Relaxed structures: amorphous Si22Ge19As7Se52

A learned potential made each cell by melting and quenching, and DFT then relaxed it at 0 K.

A cell of the glass, with its volume free (As6Ge19Se51Si22), relaxed in r2SCAN+rVV10:
98
Lattice="14.0685 0 0 0 14.0685 0 0 0 14.0685" pbc="T T T"
Se 5.595 5.841 -0.001
Ge 4.522 1.56 0.067
Si 1.049 0.429 0.437
Se 12.533 7.725 0.458
Se 11.153 2.306 0.593
Se 1.907 10.798 0.783
Se 10.969 12.059 1.034
Si 2.699 12.92 1.047
Se 2.211 6.675 1.148
Se 8.162 0.28 1.186
Se 8.365 3.963 1.402
Ge 7.104 7.284 1.444
Se 5.457 9.177 1.414
Ge 1.078 3.518 1.487
Ge 6.215 12.919 1.764
Si 0.121 7.247 1.938
Se 14.013 1.299 2.243
Ge 4.971 2.51 2.319
Ge 6.961 10.614 2.538
Ge 9.586 10.334 2.638
Ge 10.308 13.96 2.794
Se 2.864 3.196 3.307
Ge 6.908 3.838 3.348
Se 13.393 5.598 3.326
Ge 3.012 13.443 3.408
Se 5.309 0.346 3.541
Se 5.882 6.121 3.469
Se 0.557 8.885 3.466
Ge 1.519 1.19 4.378
Se 9.441 12.189 4.365
Se 3.334 11.342 4.498
Ge 11.778 11.002 4.563
Se 13.551 12.824 4.648
Ge 9.121 4.385 4.698
Si 0.369 7.054 4.803
Ge 6.543 10.18 5.036
Se 9.058 1.966 5.199
Se 8.544 8.649 5.189
Si 6.876 7.102 5.344
Se 2.261 6.018 5.56
Se 10.998 5.409 6.036
Se 5.158 8.427 6.013
Se 12.627 1.941 6.627
Se 7.399 5.152 6.598
Se 6.384 12.048 6.594
Si 4.099 12.089 6.567
As 3.15 0.188 6.719
Se 13.431 7.689 6.712
Si 13.212 13.793 6.67
Se 11.417 10.53 6.929
Si 10.362 1.744 7.037
Si 1.079 6.378 7.458
Si 9.541 5.22 7.701
Si 11.621 12.589 7.848
Se 3.296 10.481 8.031
Ge 1.169 13.616 8.04
Se 9.694 13.833 7.968
Se 0.43 4.445 8.502
Se 4.273 3.459 8.554
Se 9.694 3.184 8.729
Si 3.671 1.3 8.771
Se 9.709 6.951 9.136
Se 2.147 7.472 9.122
Si 1.706 11.58 9.261
As 13.769 10.301 9.591
Se 1.561 1.247 9.687
Ge 6.282 2.636 9.725
Se 5.395 0.286 9.81
Se 9.598 10.769 9.794
As 12.73 12.547 9.932
Si 0.914 5.862 10.196
Se 6.166 6.217 10.274
Se 6.067 9.968 10.315
Si 8.323 6.312 10.874
Se 12.904 6.563 10.911
Si 8.053 10.111 11.239
Se 2.671 12.246 11.304
Se 12.459 2.86 11.392
Ge 11.063 11.597 11.562
As 8.89 4.293 11.908
Se 2.222 5.09 11.894
Se 10.09 0.07 11.972
Ge 5.923 8.055 12.042
Se 3.18 8.666 12.112
As 13.7 10.134 12.056
Se 8.711 8.118 12.374
Se 6.101 2.479 12.597
Si 13.759 7.843 12.588
Si 1.888 10.539 12.553
Si 11.959 1.276 12.864
Si 1.853 7.037 13.003
Ge 11.271 4.37 13.086
Se 7.676 11.554 13.075
Se 13.57 13.669 13.074
Se 2.218 2.191 13.507
Si 7.199 4.304 13.569
Si 9.331 12.914 13.788
As 4.691 13.194 13.862

A cell of the glass, with its volume free (As8Ge19Se53Si22), relaxed in r2SCAN+rVV10:
102
Lattice="14.1971 0 0 0 14.1971 0 0 0 14.1971" pbc="T T T"
Se 0.634 12.034 0.029
Ge 12.465 12.346 0.049
Ge 7.377 9.326 0.07
Si 3.479 6.938 0.167
Ge 12.154 0.636 0.33
As 9.15 11.169 0.28
Se 2.413 5.007 0.721
Se 0.264 1.445 0.786
Ge 11.332 10.24 0.864
Se 8.853 7.462 1.043
Se 8.873 0.648 1.326
Se 5.467 1.975 1.344
Ge 10.452 4.192 1.442
Ge 5.743 5.068 1.927
Se 4.852 7.477 1.944
Ge 10.912 1.894 2.028
Se 12.604 5.083 2.211
Ge 8.344 4.998 2.607
Si 7.201 1.472 2.702
As 12.012 8.929 2.82
Se 3.258 13.71 2.751
Si 9.739 8.102 3.031
Se 5.285 10.635 3.52
Se 4.355 4.352 3.845
Se 8.118 2.982 4.101
Se 1.117 10.9 4.089
Si 4.877 12.824 4.079
Se 6.93 13.807 4.063
Si 12.85 4.019 4.218
Se 8.853 9.923 4.179
Se 11.187 12.67 4.189
Se 11.643 2.043 4.301
Se 9.497 6.243 4.346
Ge 3.806 6.765 4.254
Si 11.098 10.343 4.461
Si 2.065 12.94 4.539
Se 0.9 3.751 4.612
Se 0.448 0.273 4.876
Se 6.087 7.371 5.103
Ge 5.512 2.712 5.597
Ge 5.499 9.549 5.627
Si 12.869 13.308 5.719
Se 13.951 8.258 5.975
Se 3.754 12.784 6.078
Se 12.377 5.032 6.241
Si 1.167 10.028 6.186
As 11.909 9.441 6.529
Ge 9.794 13.41 6.474
Se 3.191 8.936 6.652
Se 3.289 2.205 6.767
Si 0.325 4.348 6.769
Se 6.231 4.643 7.063
Si 12.808 11.536 7.178
As 11.801 0.489 7.296
Se 9.605 3.15 7.39
As 6.85 10.596 7.46
Se 1.857 5.842 7.601
Se 0.755 11.333 7.993
Se 8.848 7.232 8.064
Se 6.601 1.145 8.22
Si 7.507 3.249 8.243
As 11.185 12.569 8.478
Si 4.422 1.843 8.645
Se 0.35 2.891 8.564
Si 3.931 9.278 8.889
Se 5.064 11.264 8.883
Se 5.168 7.403 8.996
Ge 7.208 8.693 9.102
Si 1.979 4.36 9.359
Si 10.151 3.526 9.567
Se 11.677 5.219 9.733
Si 10.364 7.085 9.746
As 4.353 3.928 9.803
Se 3.494 0.171 9.907
Se 11.943 8.737 9.919
Se 11.187 1.68 10.429
Se 8.043 3.924 10.423
Se 2.231 9.153 10.376
Se 8.44 11.479 10.698
Se 1.375 5.543 11.209
Se 0.284 0.612 11.53
Ge 7.194 9.542 11.584
Se 9.338 7.26 11.764
Si 4.478 0.763 11.88
Si 10.926 8.942 11.949
Se 11.775 12.422 11.929
Se 6.63 14.17 12.014
As 4.355 3.134 12.151
Si 3.649 8.929 12.205
Se 5.016 10.7 12.281
Si 9.981 11.044 12.268
Se 4.769 6.909 12.473
Ge 10.548 1.792 12.746
Ge 13.942 2.726 12.762
Ge 2.024 3.863 12.814
Ge 7.979 1.734 13.06
Se 10.539 4.187 13.254
Si 1.18 14.086 13.446
Se 12.434 8.654 13.604
Se 3.445 13.846 13.586
Ge 6.374 3.724 13.871
Se 2.146 8.733 13.93

A cell of the glass, with its volume free (As6Ge19Se51Si22), relaxed in r2SCAN+rVV10:
98
Lattice="14.185 0 0 0 14.185 0 0 0 14.185" pbc="T T T"
Se 6.945 6.922 0.006
Ge 0.086 7.199 0.122
Ge 12.621 9.13 0.112
Ge 12.089 1.729 0.41
Se 3.252 10.283 0.419
Se 6.609 13.552 0.52
Ge 0.131 12.347 0.827
Se 10.604 6.353 1.045
Ge 9.708 2.04 1.086
Si 12.809 5.538 1.091
Si 7.73 11.596 1.095
Se 1.997 2.701 1.367
Se 5.483 3.636 1.403
Ge 2.312 7.694 1.51
Si 3.351 4.557 1.56
Ge 8.043 5.248 1.672
Si 8.253 0.222 1.867
Ge 5.498 7.894 1.953
Si 1.664 10.857 1.994
Se 9.554 12.555 2.168
Se 13.217 1.065 2.465
As 6.316 10.411 2.558
Si 0.334 2.914 2.917
Se 0.742 9.096 3.031
Se 10.045 3.322 3.122
Se 13.383 4.896 3.214
Se 10.401 9.36 3.242
Se 2.875 5.85 3.284
Se 3.022 12.24 3.281
Ge 8.032 9.154 3.605
Se 7.199 6.96 3.737
Se 7.27 0.904 3.811
Si 9.147 1.894 4.654
Se 1.223 3.052 5.023
Si 2.057 12.506 5.3
Si 10.515 8.717 5.411
Se 0.021 13.573 5.383
Se 10.771 0.493 5.507
Se 10.865 6.494 5.633
Se 5.025 9.109 5.834
Si 1.365 1.086 6.147
Se 8.429 9.707 6.058
Se 3.358 14.145 6.244
Se 1.605 10.543 6.428
Se 8.545 2.935 6.6
Se 12.093 9.626 6.724
Se 0.257 6.637 6.768
Se 7.13 6.223 7.163
Si 12.334 7.378 7.175
Si 6.754 8.448 7.218
Si 9.66 1.11 7.408
Si 3.562 9.95 7.412
Se 0.962 2.188 8.112
Se 8.327 13.641 8.221
Se 4.32 11.745 8.567
Ge 13.071 13.747 8.678
As 3.505 7.966 8.772
Ge 1.12 7.386 8.877
Se 11.314 6.732 9.106
Se 10.967 1.433 9.326
Si 6.984 5.611 9.404
Si 6.822 9.169 9.498
Se 4.274 0.864 9.717
Si 2.031 0.971 9.749
Se 4.979 4.613 9.674
Se 14.052 9.267 9.674
Se 8.639 10.523 9.829
Se 11.611 12.062 9.835
Si 9.955 13.57 9.847
Se 8.776 4.296 9.865
Si 5.003 10.398 10.272
As 0.805 13.236 10.277
Se 1.303 5.583 10.405
Si 12.58 7.84 10.676
Se 7.266 7.391 10.805
Se 3.412 8.936 10.986
Ge 8.025 2.511 11.363
Se 1.626 2.297 11.648
Ge 5.632 3.365 11.61
Si 7.934 11.524 11.762
Se 5.658 11.893 11.857
Se 8.946 13.574 11.927
Se 12.059 4.597 12.01
Ge 13.869 6.349 11.981
Ge 4.074 1.401 12.18
Se 11.137 8.657 12.214
Si 0.508 0.28 12.325
As 12.355 0.341 12.609
Ge 2.374 11.696 12.714
Ge 10.033 6.107 12.789
Se 13.964 10.833 12.885
Ge 5.544 4.966 13.537
Se 8.46 10.233 13.582
Se 8.67 3.585 13.72
Se 3.244 5.641 13.692
As 13.307 3.709 13.877
Ge 12.067 12.282 13.86
As 1.892 13.749 14.077

A cell of the glass, with its volume free (As8Ge19Se53Si22), relaxed in r2SCAN+rVV10:
102
Lattice="14.3283 0 0 0 14.3283 0 0 0 14.3283" pbc="T T T"
Se 8.222 4.722 0.043
Si 2.954 13.891 0.092
Ge 14.324 2.041 0.463
Se 11.954 4.57 0.946
Se 9.451 12.085 0.97
Si 7.876 2.736 1.174
Se 4.53 6.507 1.203
Se 2.143 3.122 1.324
As 4.553 12.581 1.336
Si 2.534 7.637 1.354
Se 14.081 10.066 1.432
Ge 8.293 14.116 1.447
Se 1.02 14.171 1.442
Si 9.868 5.37 1.45
Se 9.771 7.654 1.499
Se 0.817 6.256 2.001
As 9.822 1.636 2.167
Se 5.83 2.921 2.238
Ge 13.608 8.001 2.573
Ge 12.833 2.169 2.746
Se 3.17 9.34 2.719
As 6.211 13.89 2.689
Si 1.804 1.605 2.939
Se 7.341 9.845 2.935
Si 11.268 7.846 3.197
Si 1.095 10.145 3.303
Se 12.25 14.06 3.427
Ge 3.404 12.822 3.516
Ge 9.633 4.77 3.775
Si 6.728 11.887 3.808
Se 11.074 9.988 3.999
Se 3.519 0.789 4.238
Si 6.4 3.582 4.34
As 1.173 12.262 4.287
Se 0.327 2.399 4.418
Si 9.696 2.432 4.409
Se 7.429 5.623 4.357
Si 8.879 10.136 4.6
Se 0.06 8.724 4.734
Se 11.245 6.192 4.787
Se 4.811 11.508 4.972
Se 8.515 12.326 5.161
Se 7.665 1.988 5.428
Se 3.515 7.116 5.498
Si 12.254 0.127 5.627
Se 4.539 3.761 5.614
Se 11.201 2.144 6.109
Se 8.164 8.703 6.233
Ge 2.156 11.76 6.55
Ge 5.495 5.737 6.725
Ge 3.064 9.265 6.845
Se 11.318 12.686 6.759
Se 14.168 0.313 6.944
Se 1.37 4.176 7.22
Si 2.432 6.15 7.293
Se 11.833 8.795 7.3
Se 5.292 13.981 7.292
Se 0.224 10.944 7.717
Se 1.114 7.943 7.815
Si 9.669 8.848 7.961
Si 13.257 12.801 7.952
Se 4.886 9.18 8.412
Ge 8.395 2.805 8.504
Se 8.561 0.171 8.62
Ge 3.711 12.556 8.617
As 3.942 5.627 9.035
Se 9.053 6.912 9.085
Si 6.194 0.373 9.186
As 12.342 5.01 9.234
Se 9.259 10.723 9.24
Se 6.119 2.608 9.527
Se 2.274 0.153 9.569
As 1.998 4.15 9.621
Ge 12.482 8.674 9.622
Si 11.092 6.818 10.161
Ge 3.629 7.988 10.15
Ge 0.599 8.265 10.308
As 13.132 12.477 10.299
Ge 0.188 5.761 10.358
Ge 11.398 10.709 10.401
Si 9.758 0.437 10.632
Se 13.419 1.784 10.648
Se 5.549 13.339 10.942
Ge 11.797 3.474 11.034
Ge 5.825 5.437 11.021
Si 12.04 0.052 11.084
Se 9.464 2.714 11.084
Si 3.362 14.048 11.474
Se 8.748 13.1 11.795
Se 5.643 7.828 11.919
Se 3.892 4.785 12.4
Se 10.708 6.79 12.419
Se 0.148 5.342 12.743
Se 11.142 10.455 12.774
Se 2.494 12.346 12.77
Ge 12.162 4.984 12.945
Se 3.418 1.358 13.08
Si 4.07 6.859 13.328
Si 10.389 12.533 13.303
Se 11.88 14.257 13.388
Se 2.293 8.271 13.482
Se 7.563 1.14 13.906

A cell of the glass, with its volume free (As6Ge19Se51Si22), relaxed in r2SCAN+rVV10:
98
Lattice="14.0555 0 0 0 14.0555 0 0 0 14.0555" pbc="T T T"
Se 11.663 2.986 0.044
Si 11.405 5.256 0.154
Se 4.82 1.234 0.334
Si 3.004 13.9 0.497
Se 3.396 11.662 0.581
Se 2.834 6.551 1.054
Se 9.076 10.049 1.431
Si 10.713 11.65 1.52
Ge 13.774 12.532 1.553
Se 7.539 3.122 1.978
Se 0.06 4.028 2.127
Ge 2.403 4.425 2.111
Ge 3.818 2.363 2.224
Se 11.184 6.186 2.199
Se 12.508 10.518 2.225
As 7.477 13.374 2.201
As 1.895 0.722 2.438
Ge 1.837 11.525 2.573
Ge 13.609 6.402 2.706
Se 5.95 6.48 2.679
Se 5.358 10.043 2.861
Si 9.763 13.164 3.006
Ge 6.971 1.376 3.499
Se 10.745 1.04 3.631
Ge 7.964 4.889 3.6
Se 1.886 9.257 3.632
Si 8.635 10.332 3.678
Si 6.772 11.65 3.694
Se 2.83 13.17 4.01
Si 6.202 8.305 4.093
As 2.553 5.219 4.416
Ge 4.817 2.121 4.52
Si 4.81 5.74 4.623
Ge 0.171 2.121 4.771
Se 8.367 8.429 4.837
Se 10.076 11.713 4.863
Ge 8.834 1.219 5.109
As 6.223 4.046 5.329
Ge 13.214 5.936 5.385
Ge 2.544 2.974 5.6
Si 1.007 9.497 5.715
Se 12.957 10.316 5.708
Se 6.196 12.24 5.795
Se 4.948 7.674 5.874
Se 13.438 0.141 6.212
Se 13.401 3.768 6.374
Ge 8.39 13.122 6.399
Se 9.58 3.082 6.537
Se 11.229 6.465 6.744
Se 0.933 7.354 6.762
Ge 7.853 5.137 7.004
Se 2.429 10.707 7.055
Se 3.199 0.195 7.277
Se 6.688 1.101 7.648
Se 3.271 3.907 7.72
Si 0.94 14.039 7.782
Ge 12.992 10.45 8.107
Si 8.456 2.373 8.458
Si 0.921 11.795 8.461
Se 9.376 8.746 8.592
Ge 13.606 8.157 8.702
Ge 9.208 12.739 8.712
Si 3.031 1.912 8.775
As 11.82 6.522 9.07
Ge 10.71 10.75 9.057
Se 7.567 4.272 9.279
Se 0.856 1.583 9.434
Se 5.929 7.795 9.371
Se 13.602 4.903 9.517
Se 5.257 12.402 9.553
Si 6.063 0.462 9.812
As 9.965 1.053 9.756
Ge 7.433 11.558 9.935
Si 7.641 9.159 10.032
Se 2.1 11.555 10.424
Se 4.459 1.883 10.58
Se 10.807 3.298 10.603
Se 0.884 8.164 10.654
Se 12.875 13.34 10.815
Si 8.07 0.512 11.175
Si 0.222 6.068 11.356
Se 11.103 10.022 11.365
Si 5.789 7.502 11.659
Se 2.088 4.791 11.833
Si 0.808 12.772 11.829
Se 8.015 12.466 12.08
Se 7.702 8.593 12.258
Si 12.117 11.795 12.315
Se 3.829 8.401 12.398
Se 5.585 5.383 12.493
Si 9.902 3.305 12.635
Se 1.616 0.563 12.835
Se 8.031 1.976 12.926
Si 3.482 6.206 12.979
Se 12.905 6.706 13.111
Se 9.318 5.426 13.263
Se 0.071 11.165 13.369
Se 10.959 13.061 13.802

A cell of the glass, with its volume free (As8Ge19Se53Si22), relaxed in r2SCAN+rVV10:
102
Lattice="14.0998 0 0 0 14.0998 0 0 0 14.0998" pbc="T T T"
Se 6.121 4.285 0.185
Ge 4.286 13.101 0.595
Ge 10.659 7.757 0.947
As 1.824 13.728 1.14
Se 8.291 0.763 1.284
Se 12.668 6.281 1.285
Si 9.481 12.893 1.273
Se 6.535 8.587 1.422
Se 11.826 10.055 1.502
Se 11.072 3.037 1.592
Si 4.644 7.331 1.749
Ge 3.187 9.311 1.689
Se 2.954 3.397 1.906
Se 1 9.966 2.308
Se 8.396 11.255 2.447
Si 11.372 5.05 2.634
Se 4.251 11.327 2.591
Si 1.977 12.006 2.718
Ge 2.441 1.245 2.816
Si 9.972 1.382 2.756
As 11.257 13.464 2.754
Se 9.398 6.188 2.995
Se 4.873 5.715 3.396
Se 1.314 6.782 3.844
Se 0.322 1.802 3.851
Se 4.277 0.473 4.093
Si 9.619 12.319 4.092
As 7.02 3.208 4.271
Se 12.078 8.14 4.459
Se 12.31 4.589 4.679
Si 8.75 1.611 4.772
Se 1.122 12.253 4.821
Si 13.558 6.491 5.128
Ge 3.076 5.811 5.186
Se 8.805 9.084 5.205
Se 8.048 13.608 5.218
Ge 6.345 6.77 5.259
Si 0.387 0.231 5.44
Ge 10.093 6.759 5.431
Ge 5.092 9.501 5.434
Ge 5.064 2.344 5.52
Ge 12.625 10.252 5.64
Ge 2.693 3.368 5.88
As 10.218 10.909 5.969
Se 12.352 13.777 6.059
Se 7.294 4.698 6.175
Se 4.39 11.647 6.494
Se 9.762 2.516 6.715
Se 4.231 7.341 6.67
Ge 7.088 9.105 6.986
Se 1.717 9.619 7.012
Se 1.816 0.634 7.202
Se 5.891 1.001 7.397
Se 13.835 6.445 7.355
Se 13.082 3.211 7.614
Ge 13.591 8.88 7.657
Ge 11.714 1.246 7.783
Ge 7.956 1.734 8.313
Se 2.548 3.991 8.285
Se 7.576 11.027 8.281
Si 0.94 2.414 8.399
Se 6.991 7.17 8.434
Si 5.307 11.342 8.516
Se 10.63 8.269 8.665
Si 2.069 10.223 9.138
Se 11.854 11.592 9.215
As 9.701 4.681 9.43
Se 8.887 13.894 9.357
Se 1.311 12.322 9.734
Ge 8.961 7.02 9.844
As 4.268 9.602 9.808
Se 5.089 13.127 9.962
Ge 11.217 0.082 10.061
Si 7.786 3.382 10.089
Se 0.293 9 10.192
Ge 9.987 10.096 10.214
Se 5.726 4.367 10.335
Se 0.649 1.581 10.524
Si 13.63 11.198 10.586
Se 13.079 5.216 11.165
Si 4.693 11.369 11.375
Si 10.861 4.571 11.474
Si 13.476 3.044 11.745
Se 7.668 1.982 11.936
Se 11.288 2.356 12.026
Se 11.341 8.878 12.141
Se 5.803 7.199 12.154
Si 5.76 3.173 12.312
Ge 8.83 7.739 12.388
Se 3.856 1.857 12.536
Se 6.694 10.819 12.456
Se 13.512 11.719 12.785
As 2.993 11.745 12.927
Se 2.664 5.421 12.975
Se 9.61 5.498 13.121
Se 9.913 12.354 13.183
Si 5.611 9.096 13.43
As 3.231 9.371 13.376
Si 11.54 10.724 13.512
Se 0.277 2.741 13.838
Si 2.501 3.276 13.785
Si 4.715 6.017 13.82
